Relaxed structures from a DFT study of interstitial H near the interface of pseudomorphic Si0.75Ge0.25 on Si(001)

They can include metastable forms and reference structures, such as a clean host or a free molecule. Learned potentials proposed many of the starting structures, and made any amorphous part.

A periodic cell (Ge30HSi210, net moment 1 μB), relaxed in HSE06:
241
Lattice="12.174 0 0 0 12.174 0 0 0 32.9198" pbc="T T T"
Si 7.919 0.592 0.68
Si 11.567 1.848 0.685
Si 3.041 3.023 0.704
Si 6.682 4.281 0.683
Ge 10.346 5.467 0.709
Si 1.832 6.674 0.699
Si 5.473 7.918 0.699
Ge 9.124 9.127 0.706
Ge 0.634 10.299 0.682
Si 4.276 11.555 0.705
Si 6.11 6.102 2.047
Ge 0.018 0.017 2.078
Si 3.668 1.204 2.067
Ge 7.314 2.436 2.076
Si 10.973 3.624 2.099
Si 2.409 4.841 2.051
Si 9.755 7.302 2.114
Si 1.232 8.465 2.096
Si 4.86 9.728 2.078
Si 8.475 10.97 2.08
Ge 4.253 5.484 3.429
Si 7.916 6.7 3.429
Si 1.877 0.594 3.451
Si 5.474 1.783 3.454
Si 9.17 3.018 3.471
Si 0.608 4.266 3.451
Si 11.587 7.883 3.469
Si 3.042 9.116 3.45
Si 6.674 10.341 3.451
Ge 10.312 11.556 3.488
Ge 1.226 2.419 4.849
Ge 8.54 4.869 4.847
Si 0.011 6.067 4.85
Si 3.614 7.306 4.832
Si 7.299 8.505 4.781
Si 10.979 9.697 4.823
Si 2.468 10.951 4.804
Si 6.093 12.161 4.828
Si 9.727 1.231 4.885
Ge 4.874 3.612 4.869
Si 7.892 0.625 6.211
Si 11.557 1.803 6.245
Si 10.392 5.452 6.245
Si 1.828 6.669 6.219
Ge 5.484 7.869 6.196
Ge 9.139 9.067 6.196
Ge 0.628 10.354 6.217
Si 4.261 11.585 6.174
Si 3.036 3.034 6.278
Si 6.715 4.236 6.254
Si 0.006 0.016 7.636
Si 3.649 1.186 7.585
Si 7.311 2.422 7.607
Si 10.994 3.626 7.604
Si 2.435 4.867 7.619
Si 6.086 6.036 7.614
Si 9.727 7.235 7.614
Si 1.215 8.484 7.58
Ge 4.885 9.769 7.593
Ge 8.543 10.964 7.611
Si 5.47 1.803 8.933
Si 9.168 2.992 8.947
Si 1.838 0.621 8.982
Si 0.621 4.257 8.997
Si 4.27 5.438 8.981
Si 7.904 6.635 8.964
Ge 11.558 7.905 9.001
Ge 3.01 9.133 9.002
Si 6.713 10.336 8.999
Si 10.385 11.562 9.019
Si 4.83 3.579 10.308
Si 8.557 4.808 10.276
Ge 6.12 0.012 10.373
Si 9.742 1.198 10.361
Si 1.262 2.448 10.355
Si 0.026 6.066 10.385
Ge 3.658 7.254 10.415
Ge 7.324 8.485 10.381
Si 10.959 9.752 10.411
Si 2.376 10.984 10.373
Si 6.8 3.916 11.48
Ge 11.598 1.789 11.742
Ge 10.319 5.496 11.742
Si 7.97 0.581 11.78
Si 3.044 3.068 11.764
Si 1.8 6.68 11.799
Si 5.473 7.949 11.797
Si 9.147 9.143 11.78
Si 0.608 10.343 11.772
Ge 4.208 11.612 11.762
H 6.403 5.151 12.473
Si 7.349 2.378 13.132
Si 9.694 7.331 13.145
Si 1.234 8.533 13.133
Si 3.6 1.264 13.154
Ge 10.964 3.652 13.179
Si 2.445 4.88 13.152
Ge 4.862 9.764 13.2
Si 8.54 10.943 13.159
Si 0.011 12.133 13.167
Si 5.981 6.396 13.435
Si 1.822 0.584 14.526
Ge 5.469 1.849 14.528
Si 9.091 3.088 14.537
Si 0.649 4.268 14.531
Ge 11.546 7.955 14.52
Si 10.352 11.561 14.524
Si 4.19 5.512 14.61
Si 7.941 6.772 14.611
Si 3.008 9.12 14.566
Si 6.732 10.376 14.562
Ge 9.712 1.233 15.914
Ge 1.228 2.428 15.928
Si 4.872 3.695 15.937
Si 8.504 4.897 15.921
Ge 0.014 6.083 15.941
Si 10.941 9.785 15.938
Si 2.424 10.957 15.914
Si 6.083 12.172 15.931
Si 3.618 7.332 15.963
Si 7.321 8.578 15.958
Si 7.875 0.614 17.315
Si 11.55 1.844 17.323
Si 3.073 3.066 17.312
Si 6.692 4.293 17.295
Si 10.318 5.479 17.305
Si 5.477 7.938 17.285
Si 9.137 9.171 17.321
Si 0.6 10.374 17.29
Si 4.249 11.568 17.279
Si 1.832 6.728 17.351
Si 12.167 0.015 18.664
Si 3.658 1.224 18.653
Si 7.293 2.458 18.655
Si 10.942 3.668 18.671
Si 2.438 4.882 18.674
Si 6.081 6.115 18.656
Si 9.733 7.322 18.657
Si 1.2 8.557 18.674
Si 4.861 9.755 18.655
Si 8.515 10.982 18.682
Si 1.826 0.625 20.013
Si 5.475 1.839 20.02
Si 9.118 3.055 20.024
Si 0.603 4.276 20.021
Si 4.263 5.495 20.024
Si 7.908 6.716 20.017
Si 11.553 7.931 20.025
Si 3.038 9.152 20.021
Si 6.685 10.36 20.023
Si 10.344 11.586 20.03
Si 6.084 0.014 21.38
Si 9.734 1.234 21.387
Si 1.213 2.448 21.376
Si 4.867 3.665 21.379
Si 8.514 4.886 21.376
Si 12.171 6.103 21.379
Si 3.647 7.321 21.378
Si 7.296 8.536 21.381
Si 10.945 9.754 21.385
Si 2.432 10.976 21.379
Si 7.91 0.617 22.741
Si 11.564 1.84 22.74
Si 3.039 3.057 22.735
Si 6.693 4.271 22.738
Si 10.344 5.489 22.734
Si 1.823 6.709 22.737
Si 5.473 7.924 22.738
Si 9.122 9.142 22.742
Si 0.604 10.36 22.736
Si 4.257 11.58 22.738
Si 12.169 0.011 24.096
Si 3.648 1.23 24.095
Si 7.302 2.443 24.096
Si 10.954 3.665 24.096
Si 2.431 4.881 24.094
Si 6.083 6.096 24.095
Si 9.735 7.313 24.095
Si 1.213 8.534 24.095
Si 4.866 9.751 24.095
Si 8.517 10.966 24.102
Si 1.823 0.618 25.453
Si 5.476 1.833 25.453
Si 9.129 3.048 25.454
Si 0.607 4.271 25.454
Si 4.258 5.484 25.452
Si 7.912 6.699 25.453
Si 11.562 7.92 25.453
Si 3.041 9.14 25.452
Si 6.691 10.354 25.456
Si 10.346 11.573 25.457
Si 6.082 0.005 26.813
Si 9.738 1.224 26.817
Si 1.216 2.444 26.813
Si 4.868 3.657 26.81
Si 8.518 4.871 26.813
Si 12.171 6.094 26.814
Si 3.65 7.311 26.807
Si 7.304 8.525 26.811
Si 10.956 9.745 26.813
Si 2.433 10.965 26.81
Si 7.909 0.61 28.17
Si 11.566 1.832 28.174
Si 3.045 3.047 28.17
Si 6.692 4.259 28.171
Si 10.345 5.476 28.17
Si 1.827 6.701 28.168
Si 5.478 7.911 28.164
Si 9.13 9.133 28.171
Si 0.611 10.351 28.168
Si 4.258 11.569 28.172
Si 0.006 0.002 29.527
Si 3.652 1.222 29.533
Si 7.298 2.432 29.532
Si 10.956 3.654 29.537
Si 2.437 4.874 29.526
Si 6.078 6.084 29.526
Si 9.733 7.301 29.523
Si 1.222 8.526 29.527
Si 4.873 9.736 29.52
Si 8.522 10.96 29.529
Si 1.83 0.607 30.89
Si 5.476 1.824 30.899
Si 9.125 3.036 30.889
Si 0.617 4.261 30.887
Si 4.257 5.477 30.895
Si 7.903 6.693 30.879
Si 11.565 7.904 30.872
Si 3.056 9.122 30.884
Si 6.693 10.346 30.883
Si 10.353 11.571 30.881
Si 1.222 2.434 32.249
Si 8.495 4.862 32.233
Si 0.02 6.092 32.238
Si 7.276 8.51 32.236
Si 10.955 9.731 32.213
Si 2.478 10.956 32.233
Si 9.745 1.214 32.254
Si 4.858 3.65 32.259
Si 3.652 7.3 32.261
Si 6.09 12.166 32.252

A periodic cell (Ge30HSi210, net moment 1 μB), relaxed in HSE06:
241
Lattice="12.174 0 0 0 12.174 0 0 0 32.9198" pbc="T T T"
Si 7.921 0.6 0.684
Si 11.569 1.858 0.688
Si 3.043 3.032 0.705
Si 6.685 4.29 0.684
Ge 10.35 5.478 0.711
Si 1.835 6.685 0.704
Si 5.475 7.928 0.703
Ge 9.127 9.137 0.712
Ge 0.636 10.31 0.689
Si 4.275 11.565 0.711
Si 6.115 6.112 2.05
Ge 0.019 0.031 2.085
Si 3.665 1.216 2.075
Ge 7.317 2.447 2.078
Si 10.979 3.637 2.102
Si 2.415 4.851 2.054
Si 9.761 7.312 2.12
Si 1.239 8.479 2.105
Si 4.864 9.74 2.084
Si 8.479 10.982 2.087
Ge 4.257 5.499 3.433
Si 7.92 6.712 3.433
Si 1.871 0.618 3.465
Si 5.475 1.797 3.454
Si 9.173 3.034 3.47
Si 0.615 4.278 3.455
Si 11.593 7.895 3.476
Si 3.047 9.138 3.462
Si 6.677 10.355 3.459
Ge 10.315 11.571 3.499
Si 6.096 0.007 4.835
Si 3.621 7.322 4.837
Si 7.305 8.518 4.785
Si 10.989 9.71 4.83
Si 2.472 10.979 4.816
Si 9.73 1.254 4.889
Ge 1.221 2.444 4.873
Ge 4.876 3.625 4.87
Ge 8.544 4.881 4.852
Si 0.022 6.079 4.854
Si 7.897 0.651 6.215
Si 10.403 5.462 6.246
Si 1.839 6.685 6.228
Ge 5.489 7.886 6.201
Ge 9.147 9.079 6.2
Ge 0.636 10.37 6.229
Si 4.262 11.627 6.188
Si 11.542 1.833 6.27
Si 3.043 3.061 6.293
Si 6.715 4.247 6.255
Si 0.004 0.035 7.64
Si 3.662 1.228 7.617
Si 7.311 2.441 7.621
Si 10.969 3.655 7.644
Si 2.447 4.892 7.64
Si 6.088 6.044 7.612
Si 9.746 7.245 7.61
Si 1.229 8.496 7.592
Ge 4.88 9.798 7.582
Ge 8.556 10.986 7.6
Si 7.923 6.624 8.942
Si 1.835 0.64 8.985
Si 5.481 1.851 8.977
Si 9.133 3.031 8.998
Si 0.627 4.273 9.007
Si 4.29 5.458 9.01
Ge 11.571 7.92 9.008
Ge 3.032 9.15 9.018
Si 6.711 10.376 8.968
Si 10.387 11.578 9.024
Ge 7.357 8.511 10.284
Ge 6.123 0.027 10.38
Si 9.735 1.211 10.368
Si 1.258 2.457 10.364
Si 4.872 3.637 10.382
Si 8.497 4.843 10.357
Si 0.057 6.086 10.389
Ge 3.726 7.296 10.449
Si 10.967 9.769 10.414
Si 2.372 11 10.369
Ge 11.592 1.795 11.748
Ge 10.338 5.511 11.739
Si 9.136 9.155 11.75
Si 7.959 0.619 11.793
Si 3.045 3.063 11.764
Si 6.694 4.229 11.751
Si 1.843 6.688 11.813
Si 0.615 10.348 11.772
Ge 4.204 11.607 11.753
Si 5.721 7.946 11.971
H 6.976 8.4 12.848
Si 7.323 2.438 13.135
Si 9.664 7.331 13.131
Si 1.216 8.525 13.133
Si 8.505 10.948 13.145
Si 3.599 1.254 13.159
Ge 10.948 3.654 13.182
Si 2.437 4.862 13.161
Si 6.082 5.978 13.197
Ge 4.803 9.776 13.227
Si -0.001 12.129 13.168
Si 1.815 0.571 14.525
Ge 5.472 1.827 14.537
Si 9.086 3.069 14.548
Si 0.637 4.253 14.53
Si 7.89 6.669 14.537
Ge 11.523 7.939 14.508
Si 10.333 11.541 14.513
Si 4.24 5.454 14.551
Si 2.971 9.105 14.581
Si 6.7 10.366 14.559
Ge 9.709 1.21 15.912
Ge 1.224 2.415 15.928
Si 4.866 3.67 15.943
Si 8.518 4.88 15.929
Ge 0.008 6.072 15.932
Si 3.651 7.291 15.915
Si 7.293 8.513 15.889
Si 10.931 9.767 15.927
Si 2.413 10.948 15.923
Si 6.084 12.155 15.943
Si 7.875 0.599 17.32
Si 11.548 1.822 17.32
Si 3.07 3.044 17.316
Si 6.696 4.27 17.29
Si 10.325 5.457 17.311
Si 1.855 6.699 17.311
Si 5.477 7.915 17.27
Si 9.11 9.123 17.271
Si 0.588 10.357 17.288
Si 4.245 11.554 17.281
Si 6.081 6.094 18.646
Si 9.73 7.305 18.644
Si 1.214 8.529 18.647
Si 4.859 9.732 18.643
Si 3.653 1.205 18.657
Si 7.293 2.442 18.659
Si 10.946 3.646 18.672
Si 2.438 4.866 18.667
Si 8.505 10.941 18.654
Si 12.161 12.17 18.665
Si 1.821 0.607 20.014
Si 5.474 1.822 20.019
Si 9.118 3.039 20.023
Si 0.605 4.259 20.018
Si 4.263 5.48 20.018
Si 7.906 6.699 20.01
Si 11.56 7.911 20.003
Si 3.037 9.132 20.011
Si 6.682 10.339 20.013
Si 10.333 11.555 20.014
Si 9.73 1.21 21.375
Si 1.214 2.433 21.375
Si 4.866 3.651 21.376
Si 8.514 4.872 21.373
Si 12.169 6.089 21.37
Si 3.647 7.306 21.373
Si 7.296 8.519 21.375
Si 10.951 9.733 21.372
Si 2.432 10.956 21.374
Si 6.084 12.169 21.374
Si 7.908 0.602 22.736
Si 11.559 1.823 22.731
Si 3.039 3.044 22.733
Si 6.692 4.259 22.735
Si 10.344 5.478 22.73
Si 1.821 6.697 22.731
Si 5.472 7.912 22.734
Si 9.126 9.127 22.733
Si 0.604 10.346 22.73
Si 4.258 11.565 22.733
Si 12.171 -0.001 24.091
Si 3.65 1.218 24.092
Si 7.302 2.432 24.092
Si 10.953 3.651 24.09
Si 2.43 4.871 24.091
Si 6.083 6.086 24.093
Si 9.736 7.302 24.092
Si 1.214 8.522 24.092
Si 4.867 9.739 24.092
Si 8.521 10.953 24.096
Si 1.823 0.611 25.45
Si 0.605 4.262 25.45
Si 4.257 5.477 25.45
Si 3.041 9.132 25.449
Si 5.476 1.825 25.45
Si 9.129 3.041 25.451
Si 7.912 6.693 25.451
Si 11.562 7.913 25.452
Si 6.693 10.345 25.452
Si 10.347 11.565 25.454
Si 6.085 -0.001 26.81
Si 9.74 1.218 26.814
Si 1.217 2.438 26.811
Si 4.869 3.651 26.808
Si 8.519 4.865 26.811
Si 12.172 6.087 26.812
Si 3.651 7.305 26.806
Si 7.306 8.52 26.81
Si 10.957 9.739 26.812
Si 2.435 10.96 26.808
Si 7.91 0.608 28.17
Si 11.568 1.83 28.173
Si 3.046 3.045 28.169
Si 6.692 4.257 28.17
Si 10.345 5.474 28.169
Si 1.827 6.698 28.167
Si 5.479 7.91 28.164
Si 9.131 9.132 28.171
Si 0.612 10.35 28.168
Si 4.26 11.567 28.171
Si 0.008 0.002 29.527
Si 3.655 1.222 29.532
Si 7.301 2.432 29.532
Si 10.958 3.654 29.537
Si 2.439 4.874 29.526
Si 6.081 6.084 29.526
Si 9.736 7.302 29.525
Si 1.224 8.525 29.527
Si 4.875 9.736 29.521
Si 8.523 10.96 29.531
Si 1.831 0.61 30.892
Si 5.477 1.827 30.9
Si 9.127 3.04 30.89
Si 0.619 4.266 30.888
Si 4.259 5.481 30.896
Si 7.905 6.697 30.881
Si 11.567 7.91 30.875
Si 3.057 9.125 30.886
Si 6.694 10.35 30.886
Si 10.355 11.575 30.883
Si 8.499 4.868 32.234
Si 0.025 6.1 32.241
Si 7.279 8.517 32.239
Si 10.958 9.737 32.217
Si 2.48 10.961 32.236
Si 9.747 1.22 32.256
Si 1.225 2.439 32.25
Si 4.861 3.655 32.26
Si 3.655 7.306 32.263
Si 6.091 12.172 32.257

A periodic cell (Ge30HSi210, charge -1), relaxed in HSE06:
241
Lattice="12.174 0 0 0 12.174 0 0 0 32.9198" pbc="T T T"
Si 7.916 0.599 0.685
Si 11.565 1.856 0.689
Si 3.04 3.03 0.707
Si 6.681 4.289 0.686
Ge 10.346 5.477 0.712
Si 1.832 6.684 0.706
Si 5.471 7.926 0.705
Ge 9.122 9.136 0.714
Ge 0.632 10.308 0.689
Si 4.271 11.563 0.713
Ge 0.014 0.027 2.086
Si 3.66 1.214 2.077
Ge 7.312 2.445 2.081
Si 10.975 3.635 2.103
Si 2.412 4.849 2.056
Si 6.11 6.11 2.053
Si 9.755 7.31 2.122
Si 1.235 8.477 2.108
Si 4.859 9.738 2.088
Si 8.473 10.981 2.089
Ge 4.252 5.497 3.438
Si 7.914 6.712 3.438
Si 1.866 0.613 3.467
Si 5.47 1.794 3.459
Si 9.168 3.035 3.473
Si 0.611 4.276 3.457
Si 11.587 7.894 3.478
Si 3.043 9.135 3.467
Si 6.672 10.353 3.463
Ge 10.309 11.569 3.501
Si 6.09 0.004 4.84
Si 3.616 7.32 4.844
Si 7.298 8.517 4.792
Si 10.982 9.708 4.833
Si 2.467 10.976 4.821
Si 9.725 1.253 4.89
Ge 1.216 2.439 4.873
Ge 4.871 3.622 4.876
Ge 8.537 4.88 4.857
Si 0.019 6.077 4.856
Si 7.893 0.651 6.217
Si 10.398 5.463 6.247
Si 1.831 6.683 6.232
Ge 5.483 7.885 6.212
Ge 9.141 9.078 6.205
Ge 0.63 10.363 6.232
Si 4.259 11.617 6.197
Si 11.537 1.83 6.272
Si 3.034 3.058 6.295
Si 6.706 4.252 6.265
Si 0.002 0.032 7.642
Si 3.658 1.225 7.618
Si 7.304 2.441 7.624
Si 10.964 3.654 7.645
Si 2.447 4.888 7.642
Si 6.067 6.042 7.628
Si 9.74 7.241 7.614
Si 1.232 8.498 7.599
Ge 4.863 9.788 7.601
Ge 8.549 10.989 7.605
Si 7.912 6.632 8.943
Si 1.835 0.632 8.988
Si 5.476 1.851 8.983
Si 9.127 3.033 9
Si 0.622 4.274 9.005
Si 4.256 5.489 9.027
Ge 11.568 7.917 9.007
Ge 3.029 9.098 9.044
Si 6.711 10.365 8.97
Si 10.385 11.573 9.026
Ge 7.358 8.511 10.297
Ge 6.12 0.021 10.381
Si 9.733 1.21 10.367
Si 1.257 2.456 10.36
Si 4.86 3.65 10.37
Si 8.485 4.847 10.357
Si 0.054 6.084 10.395
Si 10.963 9.764 10.42
Si 2.378 10.982 10.357
Ge 3.84 7.323 10.538
Ge 11.592 1.794 11.746
Si 6.681 4.232 11.747
Ge 10.332 5.512 11.732
Si 7.959 0.617 11.793
Si 3.043 3.071 11.762
Si 1.862 6.695 11.768
Si 9.133 9.152 11.764
Si 0.62 10.344 11.765
Ge 4.198 11.602 11.754
Si 5.833 7.987 12.044
H 7.109 8.434 12.97
Si 3.602 1.257 13.148
Si 7.322 2.442 13.126
Si 2.431 4.88 13.144
Si 9.675 7.33 13.133
Si 1.228 8.514 13.115
Si 8.517 10.951 13.147
Ge 10.947 3.655 13.177
Si 6.09 5.984 13.197
Ge 4.814 9.773 13.22
Si 0.006 12.126 13.163
Si 1.822 0.571 14.519
Ge 5.473 1.826 14.531
Si 9.085 3.072 14.544
Si 0.641 4.257 14.52
Si 4.241 5.456 14.536
Si 7.896 6.683 14.528
Ge 11.539 7.937 14.496
Si 6.712 10.357 14.546
Si 10.341 11.547 14.51
Si 2.977 9.11 14.566
Ge 9.711 1.213 15.908
Ge 1.226 2.417 15.919
Si 4.864 3.673 15.933
Si 8.518 4.888 15.92
Ge 0.012 6.072 15.928
Si 3.654 7.294 15.902
Si 7.301 8.516 15.888
Si 10.935 9.764 15.918
Si 2.414 10.945 15.915
Si 6.089 12.149 15.931
Si 7.873 0.6 17.313
Si 11.55 1.825 17.314
Si 3.072 3.044 17.309
Si 6.697 4.271 17.281
Si 10.327 5.457 17.304
Si 1.861 6.699 17.304
Si 5.481 7.917 17.262
Si 9.114 9.125 17.27
Si 0.589 10.358 17.281
Si 4.248 11.554 17.271
Si 3.654 1.203 18.649
Si 6.082 6.095 18.638
Si 9.734 7.305 18.639
Si 1.216 8.529 18.64
Si 4.861 9.733 18.635
Si 8.508 10.944 18.648
Si 7.293 2.443 18.652
Si 10.948 3.648 18.668
Si 2.441 4.867 18.661
Si 12.162 12.171 18.659
Si 1.822 0.607 20.009
Si 5.474 1.822 20.013
Si 9.119 3.04 20.018
Si 0.608 4.26 20.014
Si 4.266 5.48 20.013
Si 7.908 6.699 20.003
Si 11.563 7.911 19.999
Si 3.039 9.133 20.005
Si 6.683 10.34 20.006
Si 10.334 11.558 20.011
Si 9.729 1.212 21.372
Si 1.215 2.432 21.371
Si 4.867 3.651 21.371
Si 8.515 4.873 21.368
Si 12.171 6.089 21.367
Si 3.648 7.306 21.367
Si 7.297 8.519 21.369
Si 10.952 9.733 21.366
Si 2.433 10.956 21.369
Si 6.084 12.169 21.369
Si 7.908 0.602 22.732
Si 11.56 1.823 22.727
Si 3.04 3.044 22.73
Si 6.693 4.259 22.73
Si 10.344 5.479 22.726
Si 1.822 6.697 22.727
Si 5.473 7.912 22.729
Si 9.126 9.127 22.728
Si 0.604 10.346 22.726
Si 4.258 11.565 22.729
Si 3.649 1.218 24.088
Si 7.302 2.431 24.089
Si 10.953 3.651 24.087
Si 2.43 4.87 24.088
Si 6.082 6.085 24.089
Si 9.736 7.302 24.088
Si 1.213 8.522 24.089
Si 4.867 9.739 24.088
Si 8.52 10.953 24.092
Si 12.17 12.173 24.088
Si 1.822 0.61 25.447
Si 5.475 1.824 25.448
Si 9.128 3.04 25.448
Si 0.604 4.262 25.448
Si 4.257 5.477 25.447
Si 7.911 6.692 25.448
Si 11.561 7.912 25.449
Si 3.04 9.132 25.447
Si 6.692 10.345 25.449
Si 10.346 11.565 25.451
Si 9.738 1.217 26.812
Si 1.215 2.437 26.809
Si 4.867 3.65 26.806
Si 8.517 4.864 26.809
Si 12.17 6.087 26.81
Si 3.649 7.305 26.804
Si 7.304 8.519 26.808
Si 10.955 9.739 26.81
Si 2.433 10.959 26.807
Si 6.083 12.172 26.808
Si 7.908 0.607 28.168
Si 11.566 1.829 28.172
Si 3.044 3.045 28.168
Si 6.69 4.256 28.169
Si 10.343 5.473 28.168
Si 1.825 6.698 28.166
Si 5.477 7.909 28.162
Si 9.129 9.131 28.169
Si 0.61 10.349 28.166
Si 4.258 11.566 28.17
Si 0.005 0.001 29.527
Si 3.652 1.22 29.532
Si 7.298 2.43 29.531
Si 10.956 3.653 29.537
Si 2.436 4.873 29.526
Si 6.078 6.083 29.526
Si 9.733 7.3 29.524
Si 1.221 8.524 29.527
Si 4.872 9.734 29.52
Si 8.52 10.959 29.531
Si 1.829 0.609 30.892
Si 5.474 1.826 30.9
Si 9.124 3.039 30.89
Si 0.616 4.265 30.889
Si 4.256 5.48 30.896
Si 7.902 6.696 30.881
Si 11.564 7.908 30.874
Si 3.055 9.124 30.886
Si 6.691 10.349 30.886
Si 10.352 11.573 30.883
Si 8.495 4.867 32.235
Si 0.021 6.099 32.242
Si 7.276 8.515 32.24
Si 10.954 9.735 32.218
Si 2.476 10.959 32.237
Si 9.743 1.218 32.257
Si 1.221 2.438 32.252
Si 4.858 3.653 32.261
Si 3.651 7.304 32.265
Si 6.087 12.17 32.257
